Relaxed structures from a DFT study of the intrinsic stacking fault on (111) in a random zinc-blende Zn0.833Be0.167Se alloy

They can include metastable forms and reference structures, such as a clean host or a free molecule. Learned potentials proposed many of the starting structures, and made any amorphous part.

The alloy (Be12Se72Zn60), relaxed in r2SCAN:
144
Lattice="11.8402 -6.836 0 0 13.6719 0 0 -2.2787 19.36" pbc="T T T"
Zn 2.008 1.203 0.341
Zn 0.07 4.539 0.34
Zn 7.893 -2.361 0.378
Zn 3.958 -2.332 0.41
Zn 5.899 1.149 0.409
Zn 9.84 1.126 0.37
Be 3.985 4.592 0.364
Zn 11.774 4.579 0.431
Zn 2.05 7.946 0.43
Be 5.931 7.961 0.432
Zn 9.806 -5.662 0.46
Zn 7.834 4.617 0.454
Se 3.976 4.567 2.637
Se 6.031 8.056 2.715
Se 7.923 -2.463 2.835
Se 3.915 -2.287 2.843
Se 5.948 1.086 2.844
Se 9.856 1.114 2.804
Se 1.946 1.153 2.782
Se 0.041 4.536 2.791
Se 9.71 -5.746 2.93
Se 7.976 4.645 2.903
Se 11.645 4.673 2.88
Se 1.987 8.018 2.863
Be 7.859 -4.59 3.601
Zn 11.769 -4.59 3.617
Zn 9.876 -1.19 3.608
Zn 1.906 -1.137 3.618
Zn 3.952 2.291 3.569
Zn 7.906 2.309 3.633
Zn 11.803 2.335 3.623
Zn 2.033 5.703 3.632
Zn 5.905 5.765 3.594
Be 9.79 5.753 3.647
Zn 5.956 -1.235 3.66
Zn 4.023 9.095 3.672
Se 7.756 -4.496 5.895
Se 9.785 5.734 5.911
Se 11.829 -4.533 6.047
Se 9.924 -1.124 6.045
Se 3.943 2.243 6.008
Se 5.925 -1.354 6.11
Se 1.968 -1.183 6.057
Se 7.86 2.261 6.062
Se 2.153 5.801 6.097
Se 5.752 5.775 6.064
Se 4.088 9.032 6.135
Se 0.014 9.136 6.054
Zn 11.799 -6.853 6.803
Be 5.932 -3.511 6.826
Zn 9.784 -3.431 6.804
Zn 3.978 -0.058 6.845
Zn 7.88 -0.061 6.843
Zn 1.998 3.463 6.836
Zn 5.88 3.453 6.843
Zn 9.849 3.451 6.828
Zn 7.798 6.896 6.798
Zn 0.082 6.85 6.887
Be 3.983 6.898 6.908
Zn 2.05 10.192 6.885
Se 5.954 -3.565 9.121
Se 11.803 -6.864 9.24
Se 3.961 6.992 9.223
Se 9.856 -3.394 9.251
Se 3.963 -0.062 9.285
Se 7.916 -0.033 9.272
Se 1.991 3.428 9.265
Se 5.894 3.419 9.278
Se 9.84 3.442 9.271
Se 0.153 6.922 9.335
Se 7.726 6.936 9.263
Se 1.989 10.109 9.332
Zn 9.812 -5.695 10.049
Be 2.036 7.975 10.044
Be 5.878 8.032 10.005
Zn 4.011 -2.386 10.061
Zn 7.841 -2.323 10.117
Zn 1.964 1.117 10.054
Zn 5.94 1.117 10.116
Zn 9.893 1.136 10.109
Zn 0.015 4.586 10.08
Zn 7.854 4.624 10.066
Zn 3.945 4.664 10.051
Zn 0.019 11.361 10.1
Se 1.969 7.951 12.319
Se 5.935 8.158 12.341
Se 9.892 -5.685 12.483
Se 4.093 -2.355 12.524
Se 11.822 -2.314 12.525
Se 2.015 1.107 12.494
Se 3.965 4.575 12.496
Se 7.888 4.619 12.505
Se 0.009 11.393 12.543
Se 7.763 -2.223 12.587
Se 9.709 1.044 12.56
Se 6.043 1.064 12.568
Zn 3.993 6.906 13.243
Be 5.932 -3.408 13.255
Zn 9.794 -3.411 13.341
Zn 3.995 -0.037 13.344
Be 7.849 -0.046 13.321
Zn 11.821 0.004 13.262
Zn 1.996 3.395 13.35
Zn 5.945 3.4 13.309
Zn 9.835 3.389 13.32
Zn 7.867 6.932 13.301
Zn 2.026 10.213 13.257
Zn 0.022 0.028 13.407
Se 5.898 -3.452 15.541
Se 7.85 -0.033 15.599
Se 5.955 3.435 15.746
Se 0.003 6.799 15.708
Se 3.967 6.82 15.704
Se 1.945 10.255 15.703
Se 9.875 -3.564 15.79
Se 3.804 0.069 15.79
Se 2.019 3.288 15.806
Se 9.868 3.447 15.76
Se 8.066 6.941 15.763
Se 0.038 0.178 15.871
Zn 3.952 -2.28 16.477
Zn 7.871 -2.333 16.468
Zn 9.832 1.117 16.493
Zn 0.018 4.494 16.529
Zn 1.974 7.971 16.547
Zn 5.969 7.964 16.53
Zn 0.001 11.483 16.546
Be 9.928 -5.682 16.556
Zn 5.886 1.131 16.553
Be 1.988 1.178 16.584
Zn 3.971 4.539 16.616
Zn 7.904 4.636 16.575
Se 9.907 -5.697 18.822
Se 3.96 -2.324 18.918
Se 7.852 -2.322 18.918
Se 2.144 1.242 18.855
Se 9.787 1.155 18.935
Se 5.816 1.203 19.014
Se 0.032 4.575 18.96
Se 11.813 4.604 18.984
Se 7.765 4.65 19.02
Se 5.904 7.803 18.982
Se 1.934 7.967 18.983
Se 4.095 4.504 19.081

The alloy (Be12Se72Zn60), relaxed in r2SCAN:
144
Lattice="11.8402 -6.836 0 0 13.6719 0 1.9734 1.1393 19.3608" pbc="T T T"
Zn 2.004 1.217 0.341
Zn 0.073 4.54 0.344
Zn 7.892 -2.358 0.38
Zn 9.849 1.129 0.366
Zn 5.907 1.155 0.403
Be 3.985 4.591 0.364
Zn 11.777 4.585 0.429
Zn 2.052 7.95 0.428
Be 5.929 7.962 0.432
Zn 3.954 11.342 0.413
Zn 7.836 4.618 0.454
Zn 9.797 8.017 0.456
Se 3.976 4.564 2.635
Se 6.029 8.054 2.716
Se 7.921 -2.464 2.838
Se 11.88 -2.305 2.794
Se 5.949 1.083 2.839
Se 9.858 1.112 2.799
Se 1.947 1.154 2.783
Se 3.913 11.386 2.849
Se 7.978 4.645 2.902
Se 11.647 4.675 2.878
Se 9.706 7.928 2.927
Se 1.99 8.016 2.86
Zn 11.768 -4.597 3.62
Zn 9.875 -1.191 3.607
Zn 3.956 2.29 3.567
Zn 7.906 2.308 3.623
Zn 11.806 2.334 3.612
Zn 2.031 5.701 3.628
Zn 5.905 5.762 3.592
Be 9.793 5.756 3.644
Be 7.856 9.08 3.604
Zn 1.905 12.538 3.626
Zn 5.956 -1.235 3.668
Zn 4.023 9.096 3.676
Se 9.795 5.738 5.908
Se 7.754 9.17 5.9
Se 9.925 -1.124 6.044
Se 3.952 2.247 6.005
Se 7.859 2.262 6.05
Se 11.856 2.299 6.04
Se 11.833 -4.544 6.05
Se 5.929 -1.351 6.122
Se 2.147 5.8 6.092
Se 5.753 5.778 6.06
Se 4.088 9.036 6.139
Se 1.969 12.492 6.067
Zn 9.788 -3.436 6.791
Zn 7.888 -0.053 6.848
Zn 3.98 -0.049 6.849
Zn 2.002 3.459 6.825
Zn 5.888 3.459 6.845
Zn 9.849 3.45 6.8
Zn 11.803 6.814 6.836
Zn 7.805 6.885 6.8
Be 5.935 10.161 6.838
Zn 11.92 0.019 6.886
Be 3.977 6.895 6.898
Zn 2.044 10.19 6.885
Se 5.958 10.097 9.137
Se 9.867 -3.403 9.235
Se 9.836 3.433 9.236
Se 3.949 6.981 9.204
Se 3.963 -0.047 9.288
Se 7.935 -0.012 9.278
Se 11.987 0.095 9.336
Se 1.996 3.42 9.253
Se 5.906 3.423 9.281
Se 11.806 6.794 9.281
Se 7.738 6.904 9.266
Se 1.968 10.098 9.332
Zn 11.864 -2.245 10.047
Zn 3.946 4.659 10.035
Be 5.875 7.987 9.976
Zn 3.99 11.287 10.023
Zn 7.864 -2.31 10.088
Zn 1.966 1.126 10.089
Zn 5.949 1.124 10.119
Zn 9.904 1.161 10.148
Zn 11.829 4.493 10.121
Zn 7.877 4.592 10.102
Be 2.034 7.965 10.052
Zn 9.806 7.98 10.064
Se 1.982 7.933 12.339
Se 5.929 7.989 12.28
Se 11.86 -2.267 12.484
Se 7.903 -2.115 12.547
Se 1.972 1.142 12.537
Se 3.987 4.54 12.477
Se 9.856 8.026 12.503
Se 3.934 11.369 12.47
Se 6.054 1.074 12.571
Se 9.753 1.208 12.615
Se 8.012 4.488 12.554
Se 11.679 4.451 12.57
Zn 3.983 -0.013 13.306
Be 7.907 0.03 13.316
Zn 11.816 0.024 13.299
Zn 5.964 3.402 13.345
Be 9.821 3.381 13.331
Zn 3.984 6.843 13.273
Zn 7.876 6.833 13.254
Zn 11.805 6.799 13.321
Zn 1.933 10.203 13.254
Zn 5.945 10.247 13.277
Zn 9.87 -3.349 13.351
Zn 1.996 3.455 13.394
Se 7.871 -0.015 15.587
Se 9.813 3.398 15.605
Se 3.912 0.008 15.744
Se 3.994 6.72 15.747
Se 7.909 6.867 15.704
Se 1.96 10.195 15.701
Se 5.937 10.21 15.73
Se 10.052 -3.318 15.797
Se 11.861 -0.139 15.76
Se 5.773 3.498 15.789
Se 11.84 6.864 15.761
Se 2.014 3.601 15.862
Zn 7.94 -2.292 16.532
Zn 9.865 1.096 16.471
Zn 5.918 1.157 16.501
Zn 11.803 4.534 16.493
Zn 7.851 4.571 16.543
Zn 2 7.9 16.53
Zn 3.933 11.374 16.536
Be 11.913 -2.255 16.554
Zn 1.964 1.24 16.558
Be 3.959 4.612 16.56
Zn 5.935 7.938 16.63
Zn 9.865 8.04 16.571
Se 11.883 -2.269 18.822
Se 4.116 4.672 18.841
Se 5.931 1.103 18.936
Se 9.835 1.099 18.919
Se 11.765 4.576 18.935
Se 1.941 1.196 18.993
Se 7.791 4.628 19.006
Se 2.012 7.991 18.958
Se 9.733 8.066 19.017
Se 7.875 11.223 18.987
Se 3.906 11.387 18.978
Se 6.068 7.918 19.086

The alloy (Be12Se72Zn60), relaxed in r2SCAN:
144
Lattice="11.8402 -6.836 0 0 13.6719 0 -1.9734 1.1393 19.36" pbc="T T T"
Zn 1.997 1.208 0.334
Zn 0.067 4.537 0.345
Zn 7.892 -2.358 0.379
Zn 9.849 1.134 0.366
Zn 5.904 1.161 0.405
Be 3.984 4.592 0.36
Zn 11.775 4.583 0.431
Zn 2.052 7.946 0.429
Be 5.93 7.963 0.43
Zn 3.961 11.34 0.413
Zn 7.831 4.618 0.462
Zn 9.798 8.013 0.463
Se 3.979 4.565 2.631
Se 6.032 8.055 2.712
Se 7.924 -2.465 2.837
Se 1.946 1.149 2.774
Se 5.951 1.088 2.841
Se 9.862 1.115 2.801
Se 0.037 4.534 2.796
Se 3.917 11.384 2.848
Se 7.979 4.646 2.908
Se 9.709 7.927 2.933
Se 1.988 8.013 2.863
Se -0.194 11.51 2.88
Zn 9.872 -1.186 3.615
Zn -0.066 2.241 3.616
Zn 3.951 2.29 3.558
Zn 7.911 2.307 3.628
Zn 2.034 5.696 3.627
Zn 5.906 5.765 3.592
Be 9.795 5.756 3.65
Be 7.856 9.08 3.605
Zn -0.033 9.173 3.625
Zn 1.906 12.534 3.621
Zn 5.96 -1.233 3.661
Zn 4.023 9.092 3.671
Se 9.796 5.742 5.916
Se 7.751 9.171 5.9
Se 3.942 2.245 5.995
Se 0.003 2.301 6.045
Se 5.929 -1.353 6.113
Se 9.912 -1.117 6.054
Se 7.863 2.264 6.055
Se 2.152 5.79 6.092
Se 5.755 5.779 6.06
Se 4.085 9.026 6.133
Se 0.013 9.142 6.056
Se 1.964 12.49 6.061
Zn 9.792 -3.438 6.775
Zn 3.979 -0.054 6.826
Zn 5.88 3.454 6.819
Zn 9.844 3.46 6.826
Zn 7.807 6.888 6.807
Be 5.922 10.16 6.83
Zn -0.034 13.664 6.833
Zn 7.87 -0.046 6.871
Zn 2.008 3.457 6.854
Zn 0.086 6.85 6.87
Be 3.978 6.886 6.903
Zn 2.054 10.191 6.885
Se 5.936 10.101 9.124
Se 9.883 -3.414 9.215
Se 3.956 6.967 9.215
Se 3.966 -0.051 9.262
Se 7.9 -0.001 9.306
Se 2.009 3.416 9.288
Se 5.89 3.413 9.25
Se 9.827 3.455 9.267
Se 0.171 6.921 9.316
Se 7.738 6.912 9.275
Se 2.001 10.105 9.334
Se -0.024 13.656 9.276
Zn 7.866 -2.336 10.022
Be 2.047 7.971 10.045
Be 5.872 8 9.973
Zn 1.994 1.109 10.108
Zn 9.924 1.146 10.083
Zn 0.022 4.589 10.052
Zn 3.968 4.645 10.083
Zn 7.826 4.595 10.105
Zn 9.808 7.983 10.085
Zn 4.002 11.319 10.076
Zn 0.022 11.35 10.076
Zn 5.901 1.143 10.159
Se 2.012 7.968 12.328
Se 5.907 8.035 12.272
Se 7.912 -2.274 12.463
Se 3.985 -2.121 12.537
Se 9.863 1.107 12.529
Se 0.035 4.521 12.491
Se 4.066 4.492 12.543
Se 9.861 7.977 12.53
Se -0.021 11.37 12.512
Se 2.107 1.065 12.564
Se 5.798 1.206 12.622
Se 7.723 4.464 12.557
Zn 3.993 6.842 13.227
Zn 5.936 -3.394 13.307
Zn 0.033 -0.006 13.317
Be 3.963 0.025 13.316
Zn 7.832 0 13.337
Zn 2.023 3.394 13.343
Be 5.869 3.387 13.323
Zn 9.807 3.409 13.316
Zn 0.06 6.818 13.311
Zn 7.816 6.828 13.256
Zn 2.019 10.25 13.271
Zn 9.877 -3.389 13.397
Se 3.92 -0.02 15.587
Se 5.866 3.396 15.6
Se 9.843 3.376 15.749
Se 3.984 6.873 15.679
Se 7.876 6.876 15.71
Se 1.988 10.214 15.727
Se 6.104 -3.336 15.763
Se 7.899 -0.152 15.788
Se 1.831 3.499 15.789
Se 0.055 6.714 15.777
Se -0.038 13.688 15.752
Se 9.904 -3.235 15.862
Zn 9.839 -5.599 16.544
Zn 4 -2.302 16.519
Zn 5.907 1.097 16.478
Zn 9.887 1.061 16.531
Zn 1.973 1.159 16.504
Zn 3.91 4.578 16.532
Zn 7.838 4.559 16.493
Zn -0.008 11.383 16.549
Be 7.957 -2.27 16.555
Be 0.015 4.606 16.57
Zn 2.006 7.94 16.621
Zn 5.924 8.041 16.578
Se 7.931 -2.278 18.822
Se 0.166 4.666 18.847
Se 1.985 1.102 18.938
Se 5.885 1.102 18.925
Se 7.811 4.584 18.935
Se 9.826 -5.646 18.982
Se 9.903 1.153 18.962
Se 3.843 4.632 18.999
Se 5.787 8.065 19.018
Se 3.932 11.221 18.978
Se -0.038 11.387 18.988
Se 2.124 7.918 19.08

The alloy (Be12Se72Zn60), relaxed in r2SCAN:
144
Lattice="11.8402 -6.836 0 0 13.6719 0 1.9734 1.1393 19.3596" pbc="T T T"
Zn 2.005 1.211 0.34
Zn 0.069 4.539 0.345
Zn 7.888 -2.368 0.382
Zn 5.896 1.148 0.414
Zn 9.857 1.131 0.39
Be 3.975 4.586 0.365
Zn 7.828 4.61 0.448
Zn 11.802 4.583 0.438
Zn 2.055 7.956 0.416
Be 5.926 7.954 0.432
Zn 3.961 11.344 0.408
Zn 9.795 8.009 0.46
Se 3.973 4.565 2.635
Se 6.03 8.05 2.714
Se 7.921 -2.469 2.842
Se 11.876 -2.301 2.792
Se 5.947 1.085 2.849
Se 9.864 1.113 2.822
Se 1.948 1.153 2.782
Se 1.989 8.022 2.849
Se 3.917 11.388 2.842
Se 7.976 4.642 2.899
Se 11.657 4.675 2.885
Se 9.706 7.924 2.928
Zn 11.767 -4.594 3.612
Zn 9.872 -1.194 3.619
Zn 3.952 2.293 3.571
Zn 7.906 2.309 3.632
Zn 11.813 2.338 3.629
Zn 2.029 5.707 3.62
Zn 5.904 5.759 3.593
Be 9.793 5.752 3.64
Be 7.856 9.076 3.606
Zn 1.913 12.539 3.631
Zn 5.957 -1.236 3.669
Zn 4.023 9.097 3.665
Se 9.794 5.736 5.903
Se 7.753 9.165 5.902
Se 11.825 -4.534 6.04
Se 3.943 2.247 6.009
Se 5.926 -1.355 6.121
Se 9.919 -1.124 6.058
Se 7.859 2.264 6.061
Se 11.863 2.308 6.06
Se 2.143 5.802 6.083
Se 5.75 5.771 6.061
Se 4.087 9.032 6.127
Se 1.975 12.491 6.071
Zn 9.781 -3.437 6.805
Zn 1.992 3.464 6.824
Zn 5.881 3.452 6.849
Zn 9.85 3.456 6.816
Zn 11.804 6.824 6.811
Zn 7.804 6.877 6.798
Be 5.929 10.154 6.832
Zn 7.877 -0.052 6.856
Zn 3.983 -0.048 6.856
Zn 11.921 0.022 6.887
Be 3.973 6.894 6.888
Zn 2.061 10.192 6.9
Se 5.949 10.083 9.125
Se 11.814 6.819 9.25
Se 3.946 6.98 9.191
Se 9.855 -3.405 9.252
Se 3.971 -0.038 9.297
Se 7.916 -0.011 9.287
Se 11.995 0.106 9.338
Se 1.978 3.434 9.251
Se 5.891 3.412 9.285
Se 9.849 3.457 9.256
Se 7.741 6.89 9.265
Se 2.017 10.11 9.353
Zn 3.935 4.665 10.019
Be 5.874 7.969 9.959
Zn 7.835 -2.318 10.071
Zn 11.847 -2.23 10.051
Zn 1.97 1.136 10.072
Zn 9.901 1.163 10.105
Zn 11.876 4.523 10.072
Zn 7.856 4.581 10.108
Be 2.045 7.971 10.059
Zn 9.808 7.966 10.06
Zn 4.03 11.313 10.07
Zn 5.941 1.128 10.166
Se 5.91 7.937 12.243
Se 2.001 7.967 12.34
Se 7.764 -2.207 12.526
Se 11.797 -2.241 12.485
Se 1.995 1.178 12.513
Se 3.928 4.559 12.453
Se 11.879 4.574 12.502
Se 9.846 7.962 12.496
Se 4.129 11.483 12.525
Se 6.046 1.078 12.625
Se 9.745 1.207 12.554
Se 7.874 4.391 12.556
Zn 11.849 2.258 13.249
Zn 3.995 9.122 13.22
Zn 7.82 9.117 13.217
Zn 11.822 -4.525 13.333
Be 5.965 -1.108 13.315
Zn 9.81 -1.119 13.343
Be 7.888 2.245 13.319
Zn 4.016 2.29 13.339
Zn 1.967 5.7 13.34
Zn 5.911 5.688 13.268
Zn 9.839 5.653 13.32
Zn 2.052 12.547 13.292
Se 5.959 -1.129 15.587
Se 7.931 2.279 15.589
Se 11.881 2.256 15.698
Se 5.765 5.649 15.732
Se 3.96 9.087 15.682
Se 7.837 9.075 15.664
Se 1.983 12.598 15.733
Se 11.818 -4.41 15.785
Se 10.015 -1.24 15.792
Se 3.958 2.452 15.794
Se 1.984 5.543 15.814
Se 9.833 5.72 15.761
Zn 7.917 -2.316 16.52
Be 11.892 -2.295 16.547
Zn 9.886 1.1 16.505
Zn 5.937 1.164 16.466
Be 3.946 4.585 16.546
Zn 7.817 4.554 16.538
Zn 11.844 4.559 16.525
Zn 1.999 7.898 16.523
Zn 3.972 11.401 16.492
Zn 1.969 1.235 16.554
Zn 5.909 7.932 16.615
Zn 9.842 8.034 16.562
Se 11.882 -2.28 18.823
Se 4.11 4.665 18.838
Se 5.93 1.1 18.912
Se 3.924 11.391 18.947
Se 9.838 1.101 18.953
Se 1.94 1.192 18.993
Se 7.774 4.617 19.006
Se 11.781 4.582 18.966
Se 2.011 7.992 18.957
Se 9.729 8.062 19.012
Se 7.871 11.209 18.98
Se 6.066 7.911 19.076

The alloy (Be12Se72Zn60), relaxed in r2SCAN:
144
Lattice="11.8402 -6.836 0 0 13.6719 0 -1.9734 1.1393 19.3586" pbc="T T T"
Zn 0.049 4.542 0.32
Zn 7.895 -2.374 0.389
Zn 5.914 1.15 0.405
Zn 9.853 1.129 0.387
Zn 1.984 1.22 0.363
Be 3.974 4.592 0.375
Zn 11.778 4.585 0.437
Zn 2.044 7.944 0.412
Be 5.931 7.954 0.433
Zn 3.968 11.334 0.412
Zn 7.835 4.611 0.454
Zn 9.789 8.016 0.454
Se 3.97 4.565 2.642
Se 6.029 8.048 2.714
Se 7.92 -2.469 2.844
Se 5.953 1.085 2.845
Se 9.861 1.116 2.817
Se 1.94 1.156 2.799
Se 0.029 4.536 2.775
Se 1.984 8.013 2.848
Se 3.917 11.381 2.848
Se 7.978 4.645 2.902
Se 9.703 7.928 2.924
Se -0.191 11.513 2.884
Zn 9.872 -1.192 3.613
Zn -0.081 2.25 3.616
Zn 3.956 2.289 3.57
Zn 7.907 2.311 3.636
Zn 2.02 5.7 3.622
Zn 5.904 5.758 3.597
Be 9.792 5.755 3.643
Be 7.854 9.075 3.606
Zn -0.028 9.175 3.624
Zn 1.91 12.535 3.628
Zn 5.955 -1.234 3.669
Zn 4.018 9.089 3.665
Se 9.795 5.737 5.905
Se 7.752 9.163 5.901
Se 3.947 2.246 6.011
Se -0.013 2.305 6.044
Se 5.928 -1.354 6.121
Se 9.921 -1.125 6.051
Se 7.862 2.267 6.064
Se 2.145 5.799 6.085
Se 5.753 5.769 6.066
Se 4.088 9.027 6.126
Se 0.026 9.144 6.055
Se 1.973 12.494 6.07
Zn 9.78 -3.438 6.799
Zn 1.997 3.463 6.831
Zn 9.855 3.456 6.818
Zn 7.806 6.878 6.803
Be 5.928 10.154 6.827
Zn -0.038 13.662 6.815
Zn 7.881 -0.051 6.851
Zn 3.983 -0.049 6.855
Zn 5.881 3.45 6.859
Zn 0.081 6.857 6.88
Be 3.976 6.89 6.892
Zn 2.064 10.195 6.894
Se 5.946 10.084 9.12
Se 9.851 -3.41 9.244
Se 3.95 6.978 9.197
Se 3.967 -0.036 9.296
Se 7.922 -0.01 9.281
Se 1.978 3.435 9.26
Se 5.887 3.408 9.296
Se 9.853 3.451 9.258
Se 0.153 6.94 9.329
Se 7.741 6.889 9.271
Se 2.021 10.117 9.345
Se -0.039 13.654 9.255
Zn -0.003 4.605 10.043
Zn 3.935 4.665 10.042
Be 2.042 7.976 10.04
Be 5.881 7.975 9.963
Zn 7.835 -2.319 10.054
Zn 1.96 1.132 10.069
Zn 9.906 1.158 10.114
Zn 7.859 4.575 10.104
Zn 9.8 7.971 10.079
Zn 4.035 11.319 10.072
Zn 0.039 11.357 10.072
Zn 5.945 1.116 10.166
Se 1.994 7.979 12.308
Se 5.929 7.955 12.251
Se 4.145 -2.184 12.531
Se 7.772 -2.21 12.505
Se 1.983 1.166 12.509
Se 7.885 4.381 12.55
Se -0.067 4.59 12.476
Se 3.929 4.559 12.481
Se 9.837 7.972 12.519
Se 0.049 11.404 12.504
Se 6.062 1.051 12.623
Se 9.756 1.196 12.567
Zn 3.985 9.121 13.186
Zn 2.063 -1.136 13.304
Be 5.998 -1.135 13.339
Be 7.892 2.232 13.314
Zn -0.014 2.315 13.347
Zn 4.022 2.257 13.302
Zn 1.936 5.722 13.287
Zn 5.932 5.701 13.251
Zn 9.85 5.651 13.307
Zn 0.017 9.093 13.267
Zn 7.826 9.146 13.273
Zn 9.796 -1.13 13.37
Se 6.086 -1.234 15.635
Se 7.921 2.271 15.579
Se 3.912 9.077 15.637
Se 7.86 -4.416 15.738
Se 2.022 -1.128 15.746
Se 3.987 2.29 15.744
Se 1.814 5.646 15.744
Se 5.887 5.749 15.707
Se 9.872 5.757 15.743
Se 0.027 9.089 15.721
Se 9.872 -1.298 15.831
Se 0.004 2.448 15.802
Zn 9.844 -5.598 16.546
Zn 4.03 -2.317 16.511
Be 7.929 -2.295 16.498
Zn 5.978 1.075 16.482
Zn 9.866 1.079 16.486
Zn 1.972 1.182 16.539
Zn 7.875 4.557 16.489
Zn 0.008 11.395 16.54
Be -0.005 4.58 16.56
Zn 3.887 4.597 16.559
Zn 1.986 7.932 16.614
Zn 5.902 8.039 16.562
Se 7.919 -2.283 18.785
Se 0.159 4.667 18.847
Se 5.905 1.083 18.934
Se 9.89 1.161 18.929
Se 7.821 4.573 18.937
Se 9.824 -5.641 18.987
Se 1.969 1.109 18.973
Se 3.83 4.631 19.022
Se 5.784 8.059 19.008
Se 3.94 11.206 18.974
Se -0.037 11.391 18.984
Se 2.123 7.915 19.076

The alloy (Be12Se72Zn60), relaxed in r2SCAN:
144
Lattice="11.8402 -6.836 0 0 13.6719 0 0 -2.2787 19.3604" pbc="T T T"
Zn 2.001 1.209 0.348
Zn 0.062 4.538 0.346
Zn 9.789 -5.671 0.446
Zn 7.892 -2.368 0.398
Zn 3.963 -2.323 0.416
Zn 9.85 1.141 0.373
Zn 5.901 1.157 0.413
Be 3.982 4.587 0.355
Zn 11.784 4.588 0.442
Be 5.93 7.945 0.428
Zn 2.054 7.95 0.418
Zn 7.828 4.612 0.451
Se 3.977 4.563 2.629
Se 6.033 8.044 2.712
Se 3.919 -2.285 2.849
Se 5.948 1.088 2.848
Se 9.863 1.117 2.809
Se 1.944 1.151 2.787
Se 0.036 4.535 2.794
Se 9.703 -5.751 2.918
Se 7.925 -2.468 2.852
Se 7.975 4.64 2.898
Se 11.651 4.672 2.887
Se 1.991 8.017 2.852
Be 7.857 -4.599 3.607
Zn 11.761 -4.595 3.61
Zn 9.876 -1.187 3.619
Zn 1.91 -1.137 3.628
Zn 3.951 2.292 3.57
Zn 7.908 2.307 3.635
Zn 11.813 2.333 3.628
Zn 2.032 5.702 3.621
Zn 5.904 5.756 3.594
Be 9.79 5.752 3.637
Zn 5.959 -1.233 3.67
Zn 4.026 9.092 3.665
Se 7.753 -4.506 5.903
Se 9.79 5.737 5.898
Se 11.823 -4.532 6.039
Se 3.943 2.25 6.008
Se 5.929 -1.353 6.122
Se 1.974 -1.179 6.067
Se 9.922 -1.12 6.058
Se 7.864 2.264 6.064
Se 2.145 5.804 6.085
Se 5.75 5.771 6.062
Se 4.088 9.031 6.128
Se 0.026 9.138 6.06
Zn 11.8 -6.85 6.801
Be 5.927 -3.517 6.831
Zn 9.781 -3.433 6.804
Zn 3.985 -0.048 6.849
Zn 1.991 3.467 6.823
Zn 5.883 3.451 6.848
Zn 9.856 3.458 6.812
Zn 7.803 6.879 6.799
Zn 7.88 -0.053 6.863
Zn 0.083 6.853 6.899
Be 3.975 6.893 6.895
Zn 2.061 10.195 6.896
Se 5.94 -3.587 9.126
Se 11.804 -6.859 9.236
Se 1.975 3.436 9.25
Se 3.948 6.977 9.201
Se 9.852 -3.403 9.252
Se 3.973 -0.04 9.288
Se 7.919 -0.02 9.294
Se 5.897 3.411 9.284
Se 9.861 3.458 9.25
Se 7.737 6.89 9.265
Se 2.012 10.115 9.348
Se 0.154 6.927 9.352
Zn 9.804 -5.704 10.048
Zn 1.962 1.129 10.036
Zn 3.938 4.655 10.025
Be 5.878 7.978 9.967
Zn 4.021 -2.355 10.077
Zn 7.827 -2.331 10.078
Zn 9.902 1.167 10.1
Zn 0.004 4.588 10.085
Zn 7.869 4.578 10.099
Be 2.042 7.978 10.052
Zn 0.039 11.366 10.087
Zn 5.943 1.126 10.16
Se 1.997 7.991 12.322
Se 5.928 7.959 12.257
Se 9.85 -5.71 12.481
Se 11.787 -2.279 12.526
Se 4.113 -2.176 12.535
Se 7.746 -2.233 12.533
Se 1.982 1.166 12.469
Se 9.742 1.225 12.548
Se 7.9 4.392 12.545
Se 3.937 4.538 12.46
Se 0.047 11.428 12.523
Se 6.046 1.075 12.618
Zn 5.932 5.691 13.214
Zn 3.994 9.13 13.216
Zn 7.855 -4.57 13.291
Zn 2.05 -1.097 13.339
Be 5.959 -1.108 13.314
Zn 9.784 -1.107 13.295
Zn 3.991 2.247 13.32
Be 7.875 2.253 13.321
Zn 1.969 5.722 13.273
Zn 9.846 5.674 13.338
Zn 0.005 9.11 13.255
Zn 11.832 -4.586 13.38
Se 5.958 -1.137 15.584
Se 7.86 2.31 15.598
Se 9.882 -1.15 15.732
Se 1.979 5.692 15.725
Se 5.883 5.689 15.661
Se 3.989 9.114 15.677
Se 0.016 9.172 15.705
Se 8.041 -4.662 15.756
Se 1.992 -0.97 15.796
Se 0.013 2.116 15.844
Se 3.796 2.225 15.768
Se 9.851 5.837 15.786
Be 9.913 -5.717 16.545
Zn 7.898 -2.33 16.507
Zn 3.969 -2.245 16.48
Zn 5.879 1.146 16.512
Zn 9.846 1.174 16.492
Zn 0.014 4.484 16.525
Zn 7.871 4.593 16.525
Zn 1.983 7.994 16.542
Zn 0.002 11.477 16.543
Be 1.977 1.157 16.57
Zn 3.95 4.529 16.6
Zn 5.968 7.946 16.558
Se 9.902 -5.7 18.822
Se 3.958 -2.311 18.927
Se 2.136 1.244 18.853
Se 9.796 1.176 18.938
Se 7.86 -2.325 18.954
Se 5.814 1.204 18.985
Se 0.033 4.575 18.962
Se 7.755 4.632 18.985
Se 11.808 4.608 18.985
Se 5.903 7.79 19.005
Se 1.94 7.979 18.983
Se 4.096 4.496 19.068
